Relaxed structures: P42/mnm RuO2(110) on Pmn21 Cu2CdSiS4(010)

5 cells of RuO2(110) on 2 of Cu2CdSiS4(010), with [1-10] along [001]; the film is strained by −1.5% and −2.5% in the plane and +1.2% along its normal. The learned potential PET-MAD placed the film on the substrate, for up to three pairs of terminations. DFT then relaxed up to 6 Å on each side of the interface, with the rest of the substrate held and the rest of the film rigid, and the same atoms of each slab alone.

The interface (16 Cd, 32 Cu, 80 O, 40 Ru, 64 S and 16 Si atoms), relaxed in r2SCAN+rVV10:
248
Lattice="6.2235 0 0 0 15.1585 0 0 0 50.4" pbc="T T F"
S 0.816 1.709 6.633
S 0.82 5.879 6.632
S 0.816 9.288 6.633
S 0.82 13.458 6.632
S 4.141 -0.001 7.382
Cu 2.896 1.845 7.373
Cu 2.897 5.731 7.379
S 4.141 7.578 7.382
Cu 2.896 9.424 7.373
Cu 2.897 13.31 7.379
Si 0.065 0.003 7.653
Si 0.065 7.583 7.653
Cd 0.116 3.796 7.887
Cd 0.116 11.375 7.887
S 3.764 3.788 8.042
S 3.764 11.368 8.042
S 0.582 0.005 9.76
Cd 3.135 0.001 9.791
S 0.582 7.584 9.76
Cd 3.135 7.58 9.791
Si 3.155 3.791 10.099
Si 3.155 11.37 10.099
S 1.025 3.792 10.268
S 1.025 11.371 10.268
Cu 0.011 1.859 10.949
Cu 0.01 5.728 10.947
Cu 0.011 9.439 10.949
Cu 0.01 13.307 10.947
S 3.961 2.068 11.079
S 3.96 5.515 11.077
S 3.961 9.648 11.079
S 3.96 13.094 11.077
S 0.84 1.698 13.1
S 0.84 5.881 13.1
S 0.84 9.278 13.1
S 0.84 13.46 13.1
Cu 3.109 1.911 13.209
Cu 3.109 5.668 13.209
Cu 3.109 9.49 13.209
Cu 3.109 13.248 13.209
S 4.133 0 13.94
S 4.133 7.579 13.94
Si 0.042 0 14.125
Si 0.042 7.579 14.125
Cd 0.018 3.79 14.313
Cd 0.018 11.369 14.313
S 3.707 3.79 14.384
S 3.707 11.369 14.384
S 0.595 0 16.194
S 0.595 7.579 16.194
Cd 3.13 0 16.265
Cd 3.13 7.579 16.265
Si 3.154 3.79 16.453
Si 3.154 11.369 16.453
S 1.022 3.79 16.638
S 1.022 11.369 16.638
Cu 6.221 1.879 17.369
Cu 6.221 5.7 17.369
Cu 6.221 9.458 17.369
Cu 6.221 13.28 17.369
S 3.952 2.091 17.478
S 3.952 5.488 17.478
S 3.952 9.67 17.478
S 3.952 13.067 17.478
S 0.84 1.698 19.515
S 0.84 5.881 19.515
S 0.84 9.278 19.515
S 0.84 13.46 19.515
Cu 3.109 1.911 19.624
Cu 3.109 5.668 19.624
Cu 3.109 9.49 19.624
Cu 3.109 13.248 19.624
S 4.133 0 20.355
S 4.133 7.579 20.355
Si 0.042 0 20.54
Si 0.042 7.579 20.54
Cd 0.018 3.79 20.728
Cd 0.018 11.369 20.728
S 3.707 3.79 20.799
S 3.707 11.369 20.799
S 0.595 0 22.609
S 0.595 7.579 22.609
Cd 3.13 0 22.68
Cd 3.13 7.579 22.68
Si 3.154 3.79 22.868
Si 3.154 11.369 22.868
S 1.022 3.79 23.053
S 1.022 11.369 23.053
Cu 6.221 1.879 23.784
Cu 6.221 5.7 23.784
Cu 6.221 9.458 23.784
Cu 6.221 13.28 23.784
S 3.952 2.091 23.893
S 3.952 5.488 23.893
S 3.952 9.67 23.893
S 3.952 13.067 23.893
S 0.93 5.897 25.846
S 0.93 9.257 25.846
S 0.851 1.643 25.91
S 0.851 13.51 25.91
Cu 3.144 1.829 26.072
Cu 3.182 5.62 26.059
Cu 3.182 9.534 26.058
Cu 3.144 13.325 26.072
S 4.201 7.577 26.676
Cd 0.088 3.792 26.945
Si 0.102 7.577 26.86
Cd 0.088 11.362 26.945
Si 6.203 15.156 26.996
S 4.055 15.156 27.095
S 3.818 3.782 27.249
S 3.818 11.371 27.249
S 0.681 7.576 28.896
Cd 3.172 7.575 28.972
S 0.539 15.155 29.05
S 1.16 3.921 29.216
S 1.159 11.229 29.216
Si 3.285 3.93 29.326
Si 3.284 11.221 29.326
Cd 2.996 15.154 29.756
Cu 0.138 2.112 30.128
Cu 0.096 5.724 30.069
Cu 0.096 9.427 30.07
Cu 0.138 13.039 30.128
S 4.086 5.676 30.338
S 4.085 9.475 30.338
S 4.104 2.325 30.493
S 4.104 12.825 30.494
O 1.257 15.153 31.576
O 0.981 6.02 31.746
O 0.981 9.129 31.747
O 1.002 2.874 31.816
O 1.002 12.275 31.816
O 5.283 7.575 32.836
O 5.303 4.497 32.897
Ru 4.079 6.028 32.941
Ru 0.97 7.574 32.916
O 2.878 7.574 32.887
Ru 4.079 9.121 32.941
O 5.302 10.652 32.897
Ru 1.024 1.368 32.962
O 5.338 1.448 32.961
Ru 4.108 2.97 32.981
Ru 0.985 4.484 32.957
O 2.887 4.48 32.955
Ru 0.984 10.665 32.957
O 2.887 10.669 32.956
Ru 4.108 12.179 32.982
O 5.339 13.7 32.962
Ru 1.024 13.78 32.963
O 2.904 1.472 33.086
O 2.904 13.677 33.087
Ru 4.118 15.153 33.193
O 0.967 2.979 34.22
O 0.98 6.047 34.194
O 0.98 9.102 34.194
O 0.967 12.169 34.22
O 0.991 15.154 34.349
O 4.151 3.032 34.917
O 4.132 6.065 34.874
O 4.132 9.083 34.874
O 4.151 12.116 34.917
O 4.144 15.153 35.028
O 2.234 4.536 36.136
Ru 1.018 6.055 36.142
O 2.235 7.574 36.132
Ru 4.132 7.574 36.143
O 6.027 7.574 36.147
Ru 1.018 9.094 36.142
O 2.234 10.613 36.136
O 2.242 1.517 36.19
Ru 4.136 1.531 36.204
O 6.026 1.514 36.209
Ru 1.018 3.019 36.155
Ru 4.133 4.548 36.153
O 6.028 4.539 36.159
Ru 4.133 10.6 36.153
O 6.028 10.61 36.159
Ru 1.018 12.13 36.155
O 2.242 13.632 36.19
Ru 4.136 13.617 36.204
O 6.026 13.635 36.209
Ru 1.021 15.154 36.223
O 4.133 3.026 37.431
O 4.133 6.058 37.431
O 4.133 9.09 37.431
O 4.133 12.121 37.431
O 4.133 15.153 37.431
O 1.016 3.028 38.107
O 1.016 6.059 38.107
O 1.016 9.091 38.107
O 1.016 12.123 38.107
O 1.016 15.155 38.107
Ru 1.016 1.511 39.35
O 2.919 1.512 39.369
O 5.338 1.512 39.374
Ru 4.128 3.028 39.393
Ru 1.016 4.543 39.35
O 2.919 4.544 39.369
O 5.338 4.544 39.374
Ru 4.128 6.059 39.393
Ru 1.016 7.575 39.35
O 2.919 7.576 39.369
O 5.338 7.576 39.374
Ru 4.128 9.091 39.393
Ru 1.016 10.606 39.35
O 2.919 10.607 39.369
O 5.338 10.607 39.374
Ru 4.128 12.123 39.393
Ru 1.016 13.638 39.35
O 2.919 13.639 39.369
O 5.338 13.639 39.374
Ru 4.128 15.154 39.393
O 1.019 3.027 40.59
O 1.019 6.058 40.59
O 1.019 9.09 40.59
O 1.019 12.122 40.59
O 1.019 15.154 40.59
O 4.125 3.025 41.34
O 4.125 6.056 41.34
O 4.125 9.088 41.34
O 4.125 12.12 41.34
O 4.125 15.151 41.34
Ru 1.014 3.022 42.463
Ru 1.014 6.054 42.463
Ru 1.014 9.086 42.463
Ru 1.014 12.118 42.463
Ru 1.014 15.149 42.463
O 2.214 1.508 42.616
O 6.037 1.506 42.611
O 2.214 4.54 42.616
O 6.037 4.538 42.611
O 2.214 7.571 42.616
O 6.037 7.57 42.611
O 2.214 10.603 42.616
O 6.037 10.602 42.611
O 2.214 13.635 42.616
O 6.037 13.633 42.611
Ru 4.125 1.509 42.651
Ru 4.125 4.541 42.651
Ru 4.125 7.573 42.651
Ru 4.125 10.604 42.651
Ru 4.125 13.636 42.651
O 4.125 3.025 43.788
O 4.125 6.057 43.788
O 4.125 9.089 43.788
O 4.125 12.12 43.788
O 4.125 15.152 43.788

The strained slab of P42/mnm RuO2(110) alone (80 O and 40 Ru atoms), relaxed in r2SCAN+rVV10:
120
Lattice="6.2235 0 0 0 15.1585 0 0 0 25.6" pbc="T T F"
O 1.027 3.026 6.772
O 1.027 6.058 6.773
O 1.027 9.09 6.772
O 1.027 12.121 6.772
O 1.027 15.153 6.772
Ru 1.03 1.511 7.893
Ru 1.03 4.542 7.893
Ru 1.03 7.574 7.894
Ru 1.03 10.606 7.893
Ru 1.03 13.637 7.894
O 2.945 1.51 7.972
O 5.338 1.51 7.975
O 2.945 4.542 7.972
O 5.338 4.542 7.975
O 2.945 7.574 7.972
O 5.338 7.574 7.975
O 2.945 10.605 7.972
O 5.338 10.606 7.975
O 2.945 13.637 7.972
O 5.338 13.637 7.975
Ru 4.141 3.026 8.129
Ru 4.141 6.058 8.129
Ru 4.141 9.09 8.129
Ru 4.141 12.121 8.129
Ru 4.141 15.153 8.129
O 1.031 3.026 9.23
O 1.03 6.058 9.23
O 1.03 9.09 9.23
O 1.03 12.121 9.23
O 1.03 15.153 9.23
O 4.139 3.026 9.987
O 4.139 6.058 9.986
O 4.139 9.09 9.987
O 4.139 12.121 9.987
O 4.139 15.153 9.987
O 2.242 1.511 11.192
Ru 4.14 1.51 11.233
O 6.038 1.511 11.188
Ru 1.028 3.027 11.163
O 2.242 4.543 11.192
Ru 4.14 4.542 11.233
O 6.038 4.543 11.188
Ru 1.028 6.058 11.162
O 2.242 7.574 11.192
Ru 4.14 7.574 11.233
O 6.038 7.574 11.188
Ru 1.028 9.09 11.163
O 2.242 10.606 11.192
Ru 4.14 10.606 11.233
O 6.038 10.606 11.188
Ru 1.028 12.122 11.163
O 2.242 13.638 11.192
Ru 4.14 13.637 11.233
O 6.038 13.638 11.188
Ru 1.028 15.154 11.163
O 4.141 3.026 12.464
O 4.141 6.058 12.464
O 4.141 9.09 12.464
O 4.141 12.121 12.464
O 4.141 15.153 12.464
O 1.024 3.028 13.139
O 1.024 6.059 13.139
O 1.024 9.091 13.139
O 1.024 12.123 13.139
O 1.024 15.155 13.139
Ru 1.024 1.511 14.383
O 2.926 1.512 14.402
O 5.346 1.512 14.406
Ru 4.136 3.028 14.425
Ru 1.024 4.543 14.383
O 2.926 4.544 14.402
O 5.346 4.544 14.406
Ru 4.136 6.059 14.425
Ru 1.024 7.575 14.383
O 2.926 7.576 14.402
O 5.346 7.576 14.406
Ru 4.136 9.091 14.425
Ru 1.024 10.606 14.383
O 2.926 10.607 14.402
O 5.346 10.607 14.406
Ru 4.136 12.123 14.425
Ru 1.024 13.638 14.383
O 2.926 13.639 14.402
O 5.346 13.639 14.406
Ru 4.136 15.154 14.425
O 1.027 3.027 15.622
O 1.027 6.058 15.622
O 1.027 9.09 15.622
O 1.027 12.122 15.622
O 1.027 15.154 15.622
O 4.133 3.025 16.373
O 4.133 6.056 16.373
O 4.133 9.088 16.373
O 4.133 12.12 16.373
O 4.133 15.151 16.373
Ru 1.021 3.022 17.496
Ru 1.021 6.054 17.496
Ru 1.021 9.086 17.496
Ru 1.021 12.118 17.496
Ru 1.021 15.149 17.496
O 2.222 1.508 17.648
O 6.045 1.506 17.644
O 2.222 4.54 17.648
O 6.045 4.538 17.644
O 2.222 7.571 17.648
O 6.045 7.57 17.644
O 2.222 10.603 17.648
O 6.045 10.602 17.644
O 2.222 13.635 17.648
O 6.045 13.633 17.644
Ru 4.133 1.509 17.683
Ru 4.133 4.541 17.683
Ru 4.133 7.573 17.683
Ru 4.133 10.604 17.683
Ru 4.133 13.636 17.683
O 4.133 3.025 18.821
O 4.133 6.057 18.821
O 4.133 9.089 18.821
O 4.133 12.12 18.821
O 4.133 15.152 18.821
